Relaxed structures: amorphous SiO2/HfO2 with an oxide layer of 50% Be and 50% Yb

Each slab has the added oxide between SiO2 below and HfO2 above. Learned potentials melted, quenched and relaxed it. DFT then relaxed only its middle, for up to 12 steps.

A slab (Be4Hf24O106Si24Yb4), relaxed in r2SCAN:
162
Lattice="10.5 0 0 0 10.5 0 0 0 28" pbc="T T F"
O 1.267 0.123 5.039
O 0.49 7.967 5.143
O 6.557 0.323 5.233
O 2.345 2.781 5.211
O 9.202 10.196 5.28
O 3.813 0.568 5.351
O 9.549 5.747 5.532
O 5.148 8.707 5.64
Si 0.176 9.542 5.611
Si 2.338 1.19 5.668
O 1.743 5.409 5.696
O 7.135 4.186 5.857
O 4.388 4.452 5.924
Si 0.481 6.482 5.929
Si 5.132 10.328 5.896
O 7.004 6.656 5.953
Si 2.765 4.144 6.066
Si 8.097 5.47 6.233
Si 7.849 10.387 6.164
Si 6.256 7.944 6.571
Si 5.749 4.013 6.747
O 7.51 8.94 6.835
O 0.181 9.492 7.225
O 1.971 1.234 7.252
O 5.652 2.505 7.301
O 7.8 0.941 7.426
O 5.297 0.058 7.522
O 0.517 6.892 7.503
O 2.685 3.723 7.636
O 8.501 5.274 7.808
O 5.387 7.601 7.902
Si 6.307 1.23 8.073
O 5.978 4.854 8.138
Si 0.326 8.301 8.293
Si 2.272 2.344 8.382
Si 7.334 5.077 8.949
O 9.438 8.206 9.149
O 1.734 8.472 9.139
O 3.531 1.943 9.307
O 1.013 2.547 9.353
Si 5.794 7.708 9.459
O 5.974 1.17 9.654
O 7.171 6.603 9.689
O 6.87 8.837 10.006
O 3.788 9.969 10.007
O 7.309 3.99 10.079
O 4.335 7.502 10.069
Si 3.045 8.543 10.132
Si 4.426 0.965 10.21
Si 8.271 7.972 10.246
O 9.527 3.294 10.793
Si 0.562 2.84 10.903
Si 8.137 3.714 11.48
O 1.418 4.109 11.489
O 2.459 8.121 11.559
O 8.938 7.836 11.657
O 4.39 1.29 11.78
O 0.647 1.575 11.855
O 7.411 2.518 12.3
O 8.222 5.026 12.361
Be 10.302 7.585 12.353
O 0.342 6.205 12.708
Si 1.458 4.981 12.86
O 5.363 7.188 12.91
Si 2.165 8.763 13
O 2.488 10.328 12.97
Si 3.519 1.105 13.143
O 0.528 8.742 13.116
O 2.926 5.461 13.235
Be 1.149 1.64 13.272
O 2.546 2.284 13.536
Be 3.886 6.638 13.516
Si 7.215 2.472 13.924
O 0.645 4.172 14.099
Yb 9.202 5.509 14.126
O 2.942 7.95 14.162
O 4.432 0.6 14.348
Si 6.041 7.069 14.348
O 7.152 0.931 14.426
O 5.891 3.327 14.378
O 0.274 1.257 14.574
O 8.556 3.184 14.575
O 7.357 6.3 14.939
O 4.713 6.292 15.016
Yb 10.463 9.666 14.976
O 6.439 8.486 15.134
O 9.726 7.487 15.313
Hf 5.771 10.4 15.448
Hf 10.366 2.988 15.503
Hf 4.763 4.225 15.738
O 9.539 4.818 16.235
O 8.778 9.754 16.215
Yb 3.219 7.507 16.385
O 3.59 2.902 16.524
Be 0.31 7.431 16.537
Hf 8.068 7.732 16.549
O 1.173 8.902 16.557
O 4.431 9.339 16.847
O 1.413 6.322 16.863
O 6.239 1.056 17.015
O 6.193 3.851 17.058
O 0.931 2.561 17.202
O 4.117 5.691 17.235
O 8.752 2.408 17.43
Hf 8.143 4.448 17.569
Hf 8.101 0.419 17.669
O 7.17 6.273 17.722
O 9.786 7.42 17.894
O 7.102 9.059 17.905
Hf 2.861 2.538 18.317
Hf 5.297 9.569 18.648
Hf 5.81 2.412 18.691
Hf 5.384 5.69 18.709
Hf 0.654 5.921 18.666
Yb 0.728 9.452 18.659
O 4.285 1.07 18.788
O 9.676 0.464 18.855
Hf 10.385 2.425 18.892
O 9.655 4.407 18.91
O 4.354 3.773 19.031
O 4.946 7.647 18.967
O 1.655 0.96 19.174
O 1.665 4.052 19.211
O 6.919 0.729 19.337
O 6.971 4.115 19.322
O 1.668 7.599 19.283
O 0.505 2.425 20.885
O 5.751 2.43 20.89
O 0.496 5.928 20.889
O 5.748 5.924 20.875
O 0.498 9.419 20.891
O 5.751 9.42 20.884
O 3.029 2.423 21.084
O 8.278 2.427 21.078
O 3.022 5.924 21.077
O 8.276 5.927 21.088
O 3.026 9.422 21.078
O 8.277 9.428 21.091
Hf 1.914 0.673 21.37
Hf 7.165 0.677 21.374
Hf 1.913 4.173 21.368
Hf 7.162 4.177 21.369
Hf 1.908 7.674 21.372
Hf 7.164 7.676 21.369
Hf 4.497 2.424 22.473
Hf 9.748 2.426 22.467
Hf 4.499 5.923 22.46
Hf 9.747 5.926 22.476
Hf 4.497 9.421 22.466
Hf 9.749 9.425 22.478
O 0.542 0.676 22.84
O 5.79 0.673 22.841
O 0.542 4.177 22.84
O 5.791 4.181 22.841
O 5.79 7.67 22.837
O 3.351 0.672 22.897
O 8.602 0.682 22.902
O 3.351 4.175 22.894
O 8.6 4.174 22.898
O 0.541 7.676 22.85
O 3.35 7.674 22.893
O 8.599 7.677 22.903

A slab (Be4Hf24O106Si24Yb4), relaxed in r2SCAN:
162
Lattice="10.5 0 0 0 10.5 0 0 0 28" pbc="T T F"
O 7.506 3.908 5.061
O 10.264 2.8 5.338
O 5.923 6.235 5.25
Si 8.931 3.667 5.847
Si 6.281 4.722 5.822
O 4.933 3.802 5.894
O 3.517 6.931 5.879
O 5.306 8.948 5.892
O 1.143 0.468 5.968
O 2.437 2.69 5.975
Si 5.055 7.336 6.116
O 4.754 1.205 6.186
O 9.44 5.187 6.157
Si 0.943 2.064 6.253
O 1.452 8.335 6.374
Si 3.985 2.627 6.523
O 1.377 5.684 6.699
Si 2.263 7.018 6.883
Si 4.836 10.209 6.851
Si 1.723 9.815 6.953
O 8.547 2.899 7.23
O 6.855 5.044 7.311
O 3.308 9.922 7.278
Si 10.419 5.594 7.378
O 5.298 7.05 7.703
O 0.447 2.175 7.823
O 3.798 2.827 8.127
O 10.167 6.987 8.155
O 5.816 10.239 8.157
Si 6.586 6.3 8.296
Si 9.658 3 8.408
O 7.691 7.498 8.361
O 1.031 9.946 8.375
O 2.628 7.058 8.463
O 10.247 4.505 8.56
Si 9.052 7.418 9.285
Si 3.762 2.194 9.633
O 9.056 2.353 9.721
Si 5.371 10.011 9.731
O 2.36 1.352 9.755
O 6.13 5.771 9.754
O 4.46 8.642 9.827
Si 1.588 10.461 9.776
Si 3.022 7.835 9.87
O 4.754 0.97 10.037
O 9.367 8.699 10.155
O 8.957 6.195 10.403
O 2.096 9.069 10.438
O 0.252 0.348 10.601
O 4.011 3.423 10.584
Si 9.768 1.611 10.944
O 6.461 9.878 10.944
O 2.887 6.612 10.958
Yb 4.695 5.242 11.165
Be 9.813 9.668 11.191
O 8.657 0.57 11.498
O 0.024 2.619 11.853
Be 1.936 5.697 11.923
Si 9.307 5.887 11.93
Si 7.192 0.176 12.152
O 0.387 5.469 12.189
O 8.537 4.528 12.534
O 6.577 1.557 12.723
O 2.888 4.733 12.658
O 10.318 9.388 12.732
O 2.11 0.458 12.884
O 5.738 4.736 12.981
O 8.888 7.063 12.984
O 3.937 2.283 13.433
Be 9.001 8.61 13.4
O 7.75 9.738 13.368
Hf 7.112 3.34 13.482
Hf 10.307 3.633 13.548
O 4.377 9.91 13.537
O 4.306 7.117 13.631
Si 1.103 9.909 13.628
Si 3.465 0.763 13.779
Si 3.006 3.604 13.811
O 2.073 8.647 14.018
O 8.855 2.359 14.17
O 1.543 3.056 14.199
Si 3.731 8.509 14.199
Hf 5.279 5.71 14.753
O 0.502 0.328 14.873
Yb 8.876 0.24 15.03
O 9.959 5.012 14.983
O 6.841 6.834 15.007
O 9.246 8.549 15.019
O 3.652 4.324 15.135
Hf 8.737 6.653 15.123
O 6.724 4.09 15.26
O 3.114 0.712 15.383
O 4.018 8.492 15.792
Be 1.66 1.163 15.932
O 1.615 2.682 16.809
O 5.064 5.555 16.886
O 8.066 0.178 17.011
O 8.566 5.835 17.018
O 8.534 3.028 17.089
Yb 10.371 4.247 17.145
O 1.701 5.476 17.137
O 1.61 0.164 17.217
O 5.115 3.015 17.173
Hf 3.371 9.756 17.197
Hf 3.326 4.167 17.295
O 5.38 10.436 17.345
Hf 6.85 4.127 17.391
Si 6.872 9.886 17.81
O 7.027 8.289 18.086
O 10.403 7.888 18.206
O 3.131 8.077 18.276
Hf 1.559 6.801 18.616
Yb 5.068 6.871 18.553
Hf 1.48 1.573 18.665
Hf 5.046 1.715 18.703
Hf 8.721 1.691 18.677
Hf 8.764 6.927 18.671
O 3.266 2.779 18.807
O 10.397 2.828 18.794
O 6.858 2.736 18.926
O 3.404 5.497 19.048
O 6.892 5.577 19.01
O 3.455 0.277 19.07
O 10.3 5.537 19.104
O 6.948 0.227 19.202
O 10.27 0.378 19.17
O 1.617 6.706 20.744
O 5.114 6.71 20.744
O 8.621 6.706 20.748
O 1.618 1.458 20.76
O 5.119 1.462 20.76
O 8.619 1.457 20.762
O 1.618 4.176 20.945
O 5.12 4.181 20.947
O 8.622 4.177 20.943
O 1.617 9.431 20.952
O 5.119 9.435 20.955
O 8.617 9.431 20.951
Hf 3.368 0.045 21.242
Hf 6.869 0.047 21.245
Hf 10.368 0.045 21.243
Hf 3.368 5.293 21.226
Hf 6.871 5.293 21.224
Hf 10.37 5.293 21.226
Hf 1.619 2.708 22.343
Hf 5.12 2.711 22.342
Hf 8.62 2.711 22.342
Hf 1.617 7.952 22.334
Hf 5.117 7.953 22.334
Hf 8.618 7.954 22.335
O 3.369 1.411 22.718
O 6.869 1.413 22.719
O 10.371 1.411 22.719
O 3.366 6.656 22.701
O 6.866 6.658 22.697
O 10.371 6.657 22.703
O 3.367 3.854 22.759
O 6.872 3.856 22.757
O 10.368 3.855 22.761
O 3.366 9.097 22.763
O 6.869 9.099 22.767
O 10.366 9.099 22.765

A slab (Be4Hf24O106Si24Yb4), relaxed in r2SCAN:
162
Lattice="10.5 0 0 0 10.5 0 0 0 28" pbc="T T F"
O 0.204 5.249 5.057
O 2.096 7.242 5.191
O 9.776 2.42 5.312
O 10 7.893 5.413
O 7.37 8.236 5.396
O 7.091 1.838 5.458
O 4.869 7.239 5.527
O 8.949 10.359 5.521
Si 0.604 6.722 5.678
Si 8.625 1.405 5.944
Si 10.411 3.842 5.894
Si 3.409 7.758 6.035
Si 8.78 8.806 5.994
O 4.255 3.054 6.062
O 3.461 9.398 6.06
Si 6.324 7.329 6.248
Si 5.748 2.313 6.345
O 7.015 5.874 6.438
O 1.421 3.504 6.477
O 9.135 4.276 6.807
O 5.224 0.851 6.866
Si 2.862 2.906 6.984
Si 3.783 0.12 7.091
O 2.651 1.291 7.053
O 6.499 3.457 7.217
Si 7.624 4.631 7.261
O 0.657 6.54 7.295
O 3.221 7.095 7.513
O 8.755 1.414 7.587
O 8.639 8.682 7.643
O 6.136 8.044 7.712
Si 1.826 6.92 8.337
O 3.176 3.6 8.442
Si 7.291 8.768 8.602
O 3.758 9.966 8.552
O 7.843 4.937 8.825
O 7.026 10.352 8.85
Si 8.098 1.054 9.039
O 1.69 8.336 9.165
O 2.092 5.789 9.426
O 7.463 2.397 9.64
Si 2.884 9.323 9.72
Si 2.626 4.322 9.81
O 7.524 7.867 9.866
Si 7.809 3.927 10.097
O 9.115 0.477 10.211
O 2.198 0.089 10.5
O 1.364 3.772 10.694
O 9.329 3.939 10.651
O 3.89 4.321 10.841
O 3.828 8.555 10.804
O 6.771 4.345 11.215
Be 7.681 7.753 11.297
Si 0.088 4.434 11.496
Si 9.116 10.306 11.672
O 0.05 6.029 11.882
O 0.169 9.732 11.899
Si 1.642 0.049 12.005
O 8.108 9.101 12.027
Be 6.464 5.449 12.133
Si 4.055 4.098 12.422
O 7.302 6.689 12.366
Si 3.716 8.32 12.429
O 2.798 6.999 12.696
O 1.57 1.415 12.779
O 2.47 9.41 12.85
O 8.929 0.869 12.899
O 4.43 2.566 12.865
O 10.407 3.825 13.032
Yb 0.683 7.763 12.96
O 5.216 5.072 13.117
O 2.664 4.414 13.226
O 5.086 8.45 13.217
Be 2.568 5.926 13.836
Yb 7.145 8.179 13.89
Yb 1.383 2.861 14.139
Yb 9.624 5.575 14.129
O 9.34 7.605 14.074
Si 4.681 2.237 14.44
Si 9.161 0.541 14.466
O 4.812 0.642 14.626
O 1.161 6.202 14.593
O 0.095 10.292 14.726
O 5.932 3.115 14.995
O 3.648 6.137 15.062
O 8 10.029 15.061
O 3.329 2.83 15.246
O 9.224 1.948 15.282
Hf 5.356 5.098 15.263
O 6.727 6.478 15.363
O 2.943 9.575 15.81
O 8.784 4.814 15.891
Si 4.332 10.359 15.973
Hf 1.042 9.887 16.393
Be 3.004 3.648 16.535
Hf 8.112 2.998 16.607
O 5.553 9.491 16.624
Hf 2.508 6.337 16.672
O 1.614 4.394 16.811
O 1.472 1.193 16.941
O 1.211 7.855 16.867
O 4.093 4.63 17.029
O 4.147 1.081 17.066
O 7.146 1.252 17.147
O 6.585 4.419 17.051
Hf 7.784 9.828 17.099
Hf 7.755 6.107 17.269
O 7.218 7.98 17.467
O 9.7 9.401 17.496
O 3.949 7.203 17.756
O 9.332 3.35 18.054
O 9.517 6.313 18.233
Hf 0.416 4.373 18.54
Hf 5.289 8.353 18.513
Hf 2.595 1.06 18.564
Hf 5.62 1.101 18.584
Hf 0.235 7.915 18.607
Hf 5.31 4.274 18.677
O 4.138 2.581 18.914
O 1.502 9.755 18.923
O 6.464 6.112 18.974
O 1.48 6.237 18.963
O 6.843 9.925 19.03
O 4.218 10.022 18.968
O 1.533 2.809 19.104
O 6.66 2.849 19.094
O 0.246 1.043 20.688
O 5.495 1.042 20.689
O 0.246 4.541 20.686
O 5.495 4.542 20.691
O 0.245 8.047 20.687
O 5.496 8.041 20.687
O 2.774 1.046 20.882
O 8.024 1.039 20.888
O 2.774 4.545 20.884
O 8.022 4.538 20.884
O 2.773 8.047 20.88
O 8.023 8.043 20.886
Hf 1.66 2.795 21.171
Hf 6.908 2.789 21.174
Hf 1.659 6.296 21.168
Hf 6.909 6.29 21.173
Hf 1.657 9.796 21.169
Hf 6.909 9.791 21.174
Hf 4.243 1.043 22.274
Hf 9.497 1.041 22.276
Hf 4.245 4.544 22.276
Hf 9.496 4.54 22.271
Hf 4.243 8.044 22.271
Hf 9.496 8.043 22.274
O 0.291 2.794 22.644
O 5.54 2.791 22.648
O 0.292 6.295 22.641
O 5.542 6.295 22.647
O 0.287 9.796 22.643
O 5.534 9.791 22.641
O 3.098 2.795 22.7
O 8.349 2.792 22.701
O 3.099 6.296 22.695
O 8.351 6.29 22.696
O 3.093 9.795 22.699
O 8.345 9.792 22.707

A slab (Be4Hf24O106Si24Yb4), relaxed in r2SCAN:
162
Lattice="10.5 0 0 0 10.5 0 0 0 28" pbc="T T F"
O 7.592 0.254 5.241
O 5.003 0.852 5.232
O 8.409 8.034 5.246
O 2.281 0.068 5.518
O 10.147 10.115 5.467
O 7.334 5.437 5.619
O 4.732 4.597 5.681
O 6.743 2.852 5.787
Si 8.635 9.6 5.769
Si 6.46 1.243 5.902
Si 3.574 0.929 6.03
O 3.147 2.494 5.985
O 2.041 4.934 5.955
O 9.927 5.965 6.052
Si 8.407 6.592 6.077
Si 6.264 4.363 6.237
Si 3.355 4.049 6.37
Si 0.918 10.482 6.416
Si 0.693 5.272 6.823
O 0.814 1.424 7.138
O 8.428 9.501 7.378
O 3.861 0.274 7.506
O 6.341 0.931 7.494
O 0.218 3.897 7.487
O 7.872 6.981 7.569
O 0.94 9.397 7.62
O 5.873 8.886 7.685
O 6.105 4.55 7.868
O 3.555 4.084 7.995
O 1.153 6.205 8.05
Si 7.405 8.448 8.074
Si 5.293 10.36 8.146
Si 0.314 2.493 8.229
O 9.287 2.164 8.622
Si 4.897 4.13 8.909
Si 0.526 9.493 9.232
O 0 8.017 9.38
O 1.211 2.48 9.642
Si 0.841 6.682 9.556
O 7.237 8.458 9.712
O 5.032 2.767 9.807
O 5.301 10.291 9.751
O 9.833 10.396 9.806
O 4.642 5.302 9.961
Si 8.715 2.439 10.058
O 7.322 1.725 10.23
O 8.673 4.032 10.24
O 4.601 7.835 10.201
O 2.275 6.598 10.283
O 1.742 9.579 10.348
O 10.129 6.069 10.425
Si 5.795 8.86 10.398
Si 3.841 6.492 10.703
Si 6.03 2.317 11.001
Si 0.866 2.634 11.239
O 9.769 2.023 11.305
Si 9.633 4.856 11.261
Be 9.531 10.414 11.296
O 0.558 4.165 11.612
O 6.447 3.648 11.827
O 6.041 9.123 11.988
Si 1.591 9.497 11.992
O 5.71 1.196 12.133
O 8.263 0.155 12.242
O 4.005 6.324 12.269
O 0.21 10.323 12.355
O 1.576 2.101 12.576
O 8.723 4.974 12.595
O 2.968 9.998 12.605
Si 6.722 10.479 12.621
O 1.21 8.066 12.723
Si 7.398 4.11 13.041
Yb 9.804 1.416 13.532
O 7.927 2.798 13.869
O 6.556 5.17 13.895
Yb 4.255 9.601 14.107
Yb 3.649 5.984 14.211
O 6.422 10.256 14.201
O 1.536 5.942 14.274
Si 1.313 7.538 14.271
Yb 2.392 2.576 14.594
O 2.828 8.053 14.824
O 8.077 8.161 14.904
O 8.636 0.618 15.049
O 3.832 4.029 14.993
O 3.552 0.855 15.083
O 0.093 2.908 15.137
O 5.159 7.501 15.088
Be 7.7 9.785 15.149
Be 7.814 1.914 15.179
Hf 6.918 6.587 15.152
O 0.196 8.077 15.309
O 7.815 2.667 16.543
O 5.883 5.493 16.574
O 8.415 6.069 16.604
Hf 9.557 3.666 16.656
Hf 9.302 8.105 16.721
O 5.14 9.651 16.675
O 5.234 2.399 16.841
O 2.654 2.558 16.805
O 3.156 6.007 16.833
O 7.779 9.52 16.785
Hf 4.051 7.922 16.854
O 2.707 9.488 16.941
Hf 4.309 4.181 17.002
Hf 3.974 0.775 17.073
O 10.21 9.9 17.618
O 10.209 2.035 17.719
Be 9.378 0.681 17.831
O 0.536 4.462 17.772
O 0.447 7.46 17.961
O 5.611 7.606 18.158
Hf 6.691 2.444 18.306
Hf 7 5.854 18.278
Hf 1.754 5.993 18.291
Hf 6.578 9.448 18.297
Hf 1.506 2.637 18.368
Hf 1.424 9.276 18.356
O 5.513 0.706 18.612
O 5.649 4.198 18.624
O 2.519 0.78 18.723
O 8.222 4.184 18.697
O 8.127 7.709 18.728
O 8.131 0.777 18.764
O 2.895 4.215 18.776
O 2.882 7.723 18.786
O 1.702 2.469 20.402
O 6.95 2.473 20.413
O 1.699 5.973 20.406
O 6.946 5.975 20.419
O 1.697 9.464 20.402
O 6.945 9.468 20.415
O 4.23 2.469 20.603
O 9.478 2.47 20.607
O 4.229 5.969 20.6
O 9.475 5.97 20.607
O 4.226 9.466 20.608
O 9.473 9.466 20.611
Hf 3.117 0.717 20.885
Hf 8.365 0.718 20.897
Hf 3.115 4.218 20.885
Hf 8.363 4.219 20.899
Hf 3.112 7.717 20.888
Hf 8.359 7.718 20.901
Hf 0.455 2.466 21.99
Hf 5.7 2.467 21.997
Hf 0.45 5.967 21.993
Hf 5.694 5.968 22
Hf 0.453 9.464 21.992
Hf 5.699 9.466 22
O 1.748 0.715 22.356
O 4.553 0.719 22.419
O 6.995 0.72 22.368
O 9.808 0.718 22.419
O 1.748 4.214 22.359
O 4.552 4.22 22.416
O 6.995 4.215 22.374
O 9.807 4.221 22.421
O 1.748 7.72 22.366
O 4.551 7.714 22.419
O 6.995 7.722 22.379
O 9.806 7.715 22.423

A slab (Be4Hf24O106Si24Yb4), relaxed in r2SCAN:
162
Lattice="10.5 0 0 0 10.5 0 0 0 29" pbc="T T F"
O 1.678 7.81 5.479
O 2.26 10.498 5.712
O 1.025 2.388 5.922
O 9.948 6.637 5.944
O 1.518 5.007 5.977
O 4.038 8.484 6.131
Si 2.509 8.99 6.237
O 7.526 5.428 6.25
Si 1.042 6.544 6.261
Si 2.102 1.363 6.587
O 3.497 2.172 6.577
O 5.216 6.1 6.612
O 5.687 0.768 6.737
O 5.747 3.474 6.652
Si 0.705 3.779 6.697
O 9.637 4.157 6.67
Si 9.001 5.64 6.799
Si 6.244 4.941 7.098
Si 4.938 7.596 7.14
Si 4.978 2.168 7.191
O 6.199 8.6 7.412
O 2.074 9.091 7.79
O 1.365 6.654 7.86
Si 6.011 10.142 7.878
O 1.629 1.094 8.136
O 0.963 3.523 8.299
O 8.922 6.267 8.29
O 7.383 0.137 8.546
O 4.189 7.248 8.508
O 9.574 1.588 8.595
O 6.573 4.87 8.705
O 4.911 2.234 8.835
Si 1.471 7.997 8.785
Si 0.591 2.062 8.939
O 4.709 10.22 8.904
O 10.448 8.305 9.212
Si 8.236 1.189 9.414
O 7.439 2.563 9.63
Si 9.508 7.007 9.584
Si 4.55 1.022 9.864
Si 6.978 4.046 10.048
Si 3.751 7.117 10.041
O 2.332 7.876 10.137
O 3.543 5.547 10.309
O 10.359 5.915 10.448
O 0.851 2.189 10.52
O 8.25 7.534 10.495
O 3.11 1.111 10.554
O 8.57 0.527 10.898
O 5.638 4.113 10.949
O 8.187 4.633 10.938
O 5.643 0.991 11.038
O 4.731 7.69 11.203
Si 2.199 2.14 11.417
Si 4.201 4.613 11.437
O 3.122 3.456 11.697
Si 9.607 5.081 11.662
Si 8.193 7.424 12.113
Si 8.441 0.014 12.426
O 10.429 3.972 12.416
Si 5.611 1.193 12.652
O 9.197 6.316 12.68
Si 5.113 7.133 12.692
O 8.551 8.898 12.694
O 4.435 5.598 12.786
O 6.744 7.088 12.757
O 1.764 1.652 12.896
O 6.898 0.193 13.061
O 5.86 2.671 13.106
O 4.185 0.692 13.185
O 9.515 0.587 13.472
Be 6.601 3.641 13.934
O 4.779 8.11 13.904
Yb 9.993 2.609 13.993
Si 2.891 1.256 14.067
O 8.11 3.645 14.138
O 2.381 10.315 14.647
Yb 6.992 9.126 14.827
O 3.326 2.554 14.891
O 5.962 4.429 15.139
Yb 3.852 4.476 15.396
Yb 0.217 9.968 15.393
O 0.813 1.641 15.471
Hf 3.578 8.91 15.481
O 5.275 10.12 15.583
O 1.518 8.162 15.687
O 8.817 8.392 15.675
O 7.693 0.433 15.955
Hf 7.825 4.195 16.082
O 3.781 6.837 16.085
O 9.291 2.742 16.171
O 1.512 4.734 16.269
O 9.171 5.567 16.343
Be 6.233 0.39 16.467
Hf 0.814 2.938 17.013
Hf 1.544 6.66 16.981
O 6.492 8.118 17.11
Hf 8.462 7.173 17.196
O 3.402 9.568 17.305
O 4.022 4.682 17.443
O 10.081 10.447 17.4
Hf 8.535 1.359 17.648
O 6.789 5.603 17.605
O 7.276 2.983 17.668
Hf 4.921 6.536 17.815
O 10.457 7.574 17.902
O 6.401 0.566 17.997
O 2.4 2.404 18.045
O 2.751 7.141 18.481
O 10.021 2.667 18.576
Be 5.285 1.232 18.906
O 8.294 8.111 19.021
Hf 6.598 9.192 19.015
Hf 3.241 3.79 19.084
Hf 3.224 9.018 19.134
Hf 10.088 9.269 19.053
O 5.063 2.674 19.241
Hf 6.664 4.149 19.154
O 5.06 7.949 19.256
O 1.322 4.634 19.44
O 8.475 0.092 19.487
Be 10.129 3.93 19.602
O 8.548 4.752 19.632
O 4.969 5.27 19.609
O 1.43 9.905 19.563
O 4.802 10.439 19.636
O 3.181 3.877 21.236
O 6.683 3.877 21.237
O 10.183 3.879 21.239
O 3.183 9.127 21.225
O 6.68 9.13 21.226
O 10.183 9.133 21.224
O 3.182 1.154 21.42
O 6.682 1.154 21.423
O 10.182 1.158 21.421
O 3.183 6.401 21.431
O 6.683 6.402 21.429
O 10.183 6.404 21.419
Hf 1.431 0.039 21.707
Hf 4.931 0.038 21.705
Hf 8.432 0.041 21.706
Hf 1.431 5.287 21.72
Hf 4.932 5.287 21.721
Hf 8.433 5.287 21.721
Hf 3.182 2.62 22.815
Hf 6.682 2.619 22.817
Hf 10.182 2.62 22.819
Hf 3.183 7.876 22.812
Hf 6.683 7.876 22.812
Hf 10.183 7.874 22.806
O 1.432 1.47 23.238
O 4.93 1.471 23.236
O 8.432 1.471 23.24
O 1.433 3.913 23.192
O 4.931 3.913 23.19
O 8.431 3.913 23.194
O 1.428 6.726 23.241
O 4.933 6.726 23.244
O 8.436 6.727 23.241
O 1.431 9.165 23.178
O 4.93 9.167 23.179
O 8.429 9.166 23.175

A slab (Be4Hf24O106Si24Yb4), relaxed in r2SCAN:
162
Lattice="10.5 0 0 0 10.5 0 0 0 29" pbc="T T F"
O 0.426 2.668 5.421
O 3.056 2.138 5.543
O 5.72 2.302 5.486
O 8.345 2.953 5.574
O 6.562 4.777 6.052
Si 6.883 3.196 6.181
Si 4.426 1.811 6.334
Si 9.728 3.36 6.282
Si 1.737 2.535 6.377
O 10.031 4.957 6.407
O 4.343 6.039 6.376
O 3.531 8.483 6.454
O 1.696 6.511 6.555
O 4.562 0.267 6.711
Si 3.181 6.99 6.956
O 1.871 3.975 7.145
Si 5.746 5.693 7.101
Si 0.891 5.282 7.247
O 1.403 1.349 7.453
O 6.633 6.939 7.589
Si 4.098 9.515 7.577
O 4.299 2.592 7.757
O 6.863 2.815 7.776
O 9.836 2.84 7.836
O 9.449 0.381 8.311
Si 0.095 1.511 8.409
O 5.412 4.876 8.462
O 5.341 8.984 8.466
Si 5.512 3.273 8.576
O 3.284 7.019 8.591
O 7.892 8.933 8.638
O 2.936 9.624 8.729
O 0.522 5.616 8.785
Si 6.588 8.017 8.793
Si 8.469 10.189 9.431
Si 2.635 8.238 9.517
O 1.048 7.996 9.695
O 7.437 0.843 9.874
O 0.617 1.773 9.93
O 5.634 2.683 10.096
Si 0.334 6.581 10.052
O 6.786 7.541 10.338
O 9.314 6.799 10.531
O 4.99 0.132 10.576
Si 6.149 1.257 10.761
O 8.862 9.384 10.817
O 3.311 8.535 10.953
Si 8.225 7.879 11.11
O 1.181 5.888 11.219
O 2.602 0.676 11.268
Si 1.535 1.874 11.274
Si 3.746 10.037 11.437
O 2.141 3.405 11.52
Si 1.53 4.742 12.272
O 6.478 1.225 12.354
O 0.612 1.617 12.577
O 7.919 7.666 12.675
O 0.151 4.219 12.98
O 4.224 9.825 12.965
Be 5.392 0.441 13.324
O 2.409 5.533 13.388
O 8.867 2.52 13.57
Si 10.491 2.697 13.599
O 9.118 9.752 13.836
O 5.998 5.523 13.894
Be 8.619 8.346 13.896
Yb 7.674 4.333 14.072
Hf 7.948 0.698 14.189
O 4.448 1.448 14.156
O 6.327 10.027 14.302
Yb 6.023 7.689 14.472
Si 2.24 6.465 14.722
O 0.843 7.388 14.806
O 6.762 2.576 14.923
O 3.516 7.507 14.877
O 0.505 2.621 15.1
Be 5.086 5.093 15.069
O 8.009 7.501 15.132
Yb 3.738 10.055 15.205
Si 5.182 2.324 15.317
O 4.574 3.772 15.546
O 8.809 4.943 15.787
O 1.802 9.593 15.911
O 2.182 5.484 15.992
O 8.687 0.97 16.071
O 5.286 6.208 16.148
Si 0.736 8.434 16.107
Be 4.265 7.457 16.409
O 5.048 8.851 16.385
O 4.997 1.202 16.533
Yb 9.575 3.023 16.506
O 9.679 8.813 16.504
Hf 8.877 6.734 16.745
O 0.774 7.294 17.384
O 6.867 3.895 17.837
O 7.226 6.59 17.774
O 3.582 7.037 17.756
Hf 9.027 10.472 17.755
O 0.355 4.299 17.891
O 7.328 9.228 17.863
Hf 5.555 5.402 18.022
Hf 2.021 5.565 17.95
Hf 5.646 10.497 18.03
O 3.71 4.373 18.108
O 3.485 9.943 18.201
O 9.918 1.767 18.267
O 0.604 9.934 18.304
O 7.409 1.062 18.525
Si 2.068 10.497 18.793
O 9.22 7.008 18.971
O 2.087 1.582 19.145
O 5.138 1.616 19.26
Hf 7.05 2.802 19.432
Hf 7.33 7.935 19.382
Hf 0.284 8.107 19.431
Hf 3.721 2.963 19.521
Hf 0.227 3.074 19.473
O 5.481 6.82 19.537
Hf 3.794 8.041 19.464
O 1.944 6.904 19.63
O 5.511 9.317 19.826
O 9.02 9.338 19.913
O 8.899 3.741 19.971
O 1.969 4.086 19.989
O 5.459 4.083 19.998
O 2.086 9.428 20.061
O 0.23 2.878 21.604
O 3.732 2.879 21.6
O 7.24 2.876 21.604
O 0.229 8.13 21.593
O 3.731 8.131 21.594
O 7.235 8.126 21.596
O 0.229 0.157 21.787
O 3.734 0.157 21.79
O 7.233 0.153 21.785
O 0.228 5.404 21.795
O 3.729 5.403 21.797
O 7.232 5.403 21.796
Hf 1.977 4.289 22.086
Hf 5.48 4.291 22.087
Hf 8.98 4.286 22.09
Hf 1.979 9.542 22.074
Hf 5.482 9.54 22.077
Hf 8.981 9.536 22.073
Hf 0.23 1.621 23.183
Hf 3.733 1.625 23.182
Hf 7.233 1.619 23.183
Hf 0.228 6.878 23.179
Hf 3.728 6.879 23.18
Hf 7.231 6.876 23.182
O 1.977 8.17 23.546
O 1.98 0.475 23.602
O 5.485 0.475 23.605
O 8.979 0.47 23.603
O 1.982 2.916 23.557
O 5.48 2.917 23.557
O 8.981 2.913 23.565
O 1.977 5.729 23.61
O 5.48 5.731 23.609
O 8.978 5.727 23.613
O 5.476 8.171 23.552
O 8.98 8.168 23.552
